Relaxed surfaces of Na3BeZn2P3 (Cmcm)

Miller indices refer to the conventional cell with roughly a = 11.7 Å, b = 6.7 Å, c = 8.6 Å. A slab's termination, or an adsorbate's site, needn't be the most stable one. Unless it was free, the lattice is the bulk crystal's, which may come from another functional.

A (001) slab (8 Be, 24 Na, 24 P and 16 Zn atoms), relaxed in r2SCAN with the first 42 atoms held:
72
Lattice="6.7439 0 0 0.005 11.678 0 0 0 32.1701" pbc="T T F"
Na 0 0 11.748
Na 3.411 1.968 11.748
Na 6.707 3.871 11.748
Na 3.374 5.839 11.748
Na 0.042 7.807 11.748
Na 3.338 9.71 11.748
Zn 2.248 0.004 13.916
P 4.559 0.114 13.916
P 0.995 1.949 13.916
Be 5.619 1.949 13.916
P 4.559 3.785 13.916
Zn 2.247 3.895 13.916
Zn 5.622 5.843 13.916
P 1.189 5.953 13.916
Be 2.25 7.788 13.916
P 4.369 7.788 13.916
P 1.19 9.624 13.916
Zn 5.621 9.734 13.916
Na 0 0 16.085
Na 3.411 1.968 16.085
Na 6.707 3.871 16.085
Na 3.374 5.839 16.085
Na 0.042 7.807 16.085
Na 3.338 9.71 16.085
Zn 1.128 1.944 18.254
P 5.559 2.054 18.254
P 2.38 3.89 18.254
Be 4.499 3.89 18.254
P 5.56 5.725 18.254
Zn 1.127 5.835 18.254
Zn 4.502 7.783 18.254
P 2.189 7.893 18.254
Be 1.13 9.729 18.254
P 5.754 9.729 18.254
P 2.19 11.564 18.254
Zn 4.501 11.674 18.254
Na 0 0 20.423
Na 3.411 1.968 20.423
Na 6.707 3.871 20.423
Na 3.374 5.839 20.423
Na 0.042 7.807 20.423
Na 3.338 9.71 20.423
Na 3.371 1.925 7.791
Na 6.713 4.029 7.818
Na 3.443 9.611 7.787
Zn 1.094 1.912 9.547
P 5.535 2.075 9.542
P 2.337 3.907 9.49
Be 1.102 9.724 9.522
P 2.205 11.568 9.464
Be 4.466 3.933 9.601
Zn 1.143 5.927 9.574
Zn 4.527 7.732 9.625
P 2.211 7.927 9.64
P 5.746 9.708 9.63
Zn 4.555 11.65 9.592
P 5.574 5.712 9.732
P 4.568 0.131 22.471
P 0.969 1.928 22.468
Be 5.6 1.98 22.533
Zn 5.654 5.775 22.547
Zn 2.3 0.034 22.635
Zn 2.212 3.821 22.592
P 4.529 3.788 22.554
P 1.217 5.957 22.616
Zn 5.582 9.76 22.582
Be 2.269 7.824 22.668
P 4.396 7.77 22.665
P 1.188 9.658 22.745
Na 6.69 0.144 24.364
Na 3.409 5.691 24.368
Na 6.709 7.771 24.377

A (001) slab (8 Be, 24 Na, 24 P and 16 Zn atoms), relaxed in r2SCAN:
72
Lattice="6.7439 0 0 0.005 11.678 0 0 0 32.1701" pbc="T T F"
Na 0.032 3.715 7.75
Na 3.303 5.885 7.759
Na 0.008 8.02 7.777
P 5.539 5.757 9.341
Zn 4.488 0.008 9.488
Be 4.478 3.849 9.484
P 2.345 3.865 9.484
P 2.18 7.896 9.521
Zn 1.135 1.83 9.577
P 5.56 2.056 9.588
Zn 1.109 5.833 9.595
Zn 4.486 7.89 9.569
Be 1.153 9.79 9.633
P 5.776 9.768 9.69
P 2.232 11.548 9.828
Na 3.426 1.899 11.721
Na 6.701 3.791 11.727
Na 3.367 5.833 11.712
Na 6.733 0.011 11.776
Na 0.051 7.89 11.775
Na 3.391 9.769 11.785
P 1.19 5.95 13.831
Zn 2.245 0.006 13.93
Be 5.616 1.946 13.933
P 4.557 3.786 13.864
Zn 2.245 3.888 13.883
Zn 5.626 5.839 13.872
Be 2.252 7.79 13.896
P 4.373 7.785 13.879
Zn 5.626 9.738 13.949
P 4.558 0.114 13.991
P 0.99 1.95 13.956
P 1.193 9.623 13.965
Na 3.376 5.834 16.047
Na 6.743 0.005 16.123
Na 3.404 1.974 16.094
Na 6.715 3.865 16.076
Na 0.048 7.792 16.075
Na 3.331 9.725 16.095
P 2.384 3.889 18.214
Be 4.502 3.893 18.237
P 5.561 5.725 18.179
Zn 1.129 5.833 18.24
Zn 4.497 7.779 18.221
P 2.186 7.894 18.205
Zn 4.493 0 18.298
Zn 1.13 1.951 18.287
P 5.562 2.053 18.306
Be 1.127 9.727 18.274
P 5.751 9.732 18.291
P 2.189 11.567 18.339
Na 3.418 2.048 20.443
Na 6.693 3.94 20.449
Na 3.385 5.828 20.394
Na 6.732 7.748 20.385
Na 3.328 9.627 20.396
Na 0.008 0.006 20.458
P 1.147 5.969 22.342
Be 2.226 7.727 22.537
P 4.347 7.749 22.48
Zn 2.265 0.006 22.575
P 4.558 3.783 22.582
Zn 2.239 4.009 22.593
P 1.2 9.621 22.649
Zn 5.638 9.627 22.601
P 1.03 1.974 22.686
Be 5.64 1.99 22.686
Zn 5.63 5.831 22.682
P 4.579 0.082 22.829
Na 3.343 2.124 24.42
Na 3.372 9.496 24.393
Na 0.076 11.632 24.411

A (001) slab (4 Be, 12 Na, 12 P and 8 Zn atoms), relaxed in r2SCAN with the first 18 atoms held:
36
Lattice="6.7415 0 0 3.3707 5.8411 0 0 0 30.0013" pbc="T T F"
Na 0 0 11.748
Na 3.371 1.903 11.748
Na 6.741 3.938 11.748
P 2.371 0 13.916
Be 4.491 0 13.916
P 5.551 1.836 13.916
Zn 7.862 1.949 13.916
Zn 4.491 3.892 13.916
P 8.921 4.005 13.916
Na 0 0 16.085
Na 3.371 1.903 16.085
Na 6.741 3.938 16.085
Be 2.251 0 18.254
P 4.371 0 18.254
P 1.191 1.836 18.254
Zn 5.621 1.949 18.254
Zn 2.25 3.892 18.254
P 4.561 4.005 18.254
Na 0.01 0 7.362
Na 3.363 1.94 7.357
Na 6.734 3.901 7.357
P 4.364 0 9.44
Be 2.248 0 9.525
P 1.19 1.833 9.467
Zn 5.618 1.948 9.514
Zn 2.247 3.893 9.514
P 4.561 4.008 9.467
Na 0.041 0 20.527
Na 3.357 1.921 20.532
Na 6.728 3.92 20.532
P 5.563 1.842 22.516
P 8.934 3.999 22.516
P 2.376 0 22.606
Be 4.509 0 22.788
Zn 1.127 1.952 22.802
Zn 4.498 3.889 22.802

A (101) slab (6 Be, 18 Na, 18 P and 12 Zn atoms), relaxed in r2SCAN:
54
Lattice="6.7415 0 0 0 14.551 0 0 0 25.2671" pbc="T T F"
P 4.418 1.212 7.339
Be 2.679 2.089 7.62
Na 3.517 13.223 7.866
Na 0.019 5.591 8.128
Zn 5.445 2.922 8.411
P 2.064 9.745 8.388
P 1.082 2.892 8.555
Zn 4.06 10.475 8.855
Na 6.625 0.092 8.953
Na 3.25 7.341 9.359
Zn 1.242 11.562 9.547
Zn 2.263 4.482 9.733
P 4.557 4.65 9.745
P 5.639 11.751 9.769
Na 3.393 1.476 10.245
Na 0.035 8.919 10.444
P 2.385 13.218 10.735
Be 4.515 13.231 10.791
P 0.99 6.058 10.922
Be 5.607 6.055 10.937
Na 6.736 3.177 11.402
Na 3.34 10.447 11.694
Zn 1.135 0.244 11.898
P 5.572 0.15 11.892
P 4.552 7.5 12.09
Zn 2.233 7.584 12.149
Na 3.371 4.69 12.634
Na 0 11.965 12.634
Zn 4.508 1.795 13.118
P 2.189 1.879 13.178
Zn 5.607 9.135 13.369
P 1.169 9.229 13.375
Na 3.401 13.483 13.573
Na 0.006 6.202 13.865
Be 1.134 3.324 14.33
P 5.751 3.322 14.346
Be 2.226 10.699 14.476
P 4.356 10.712 14.532
Na 6.707 0.46 14.823
Na 3.348 7.904 15.022
P 2.184 4.729 15.522
Zn 4.479 4.897 15.534
P 1.103 12.179 15.498
Zn 5.499 12.368 15.721
Na 3.491 2.038 15.908
Na 0.116 9.287 16.315
Zn 2.682 13.455 16.412
P 5.659 6.487 16.712
Zn 1.297 6.457 16.856
P 4.677 14.185 16.879
Na 6.723 3.788 17.139
Na 3.225 10.707 17.401
Be 4.063 7.29 17.647
P 2.324 8.167 17.929
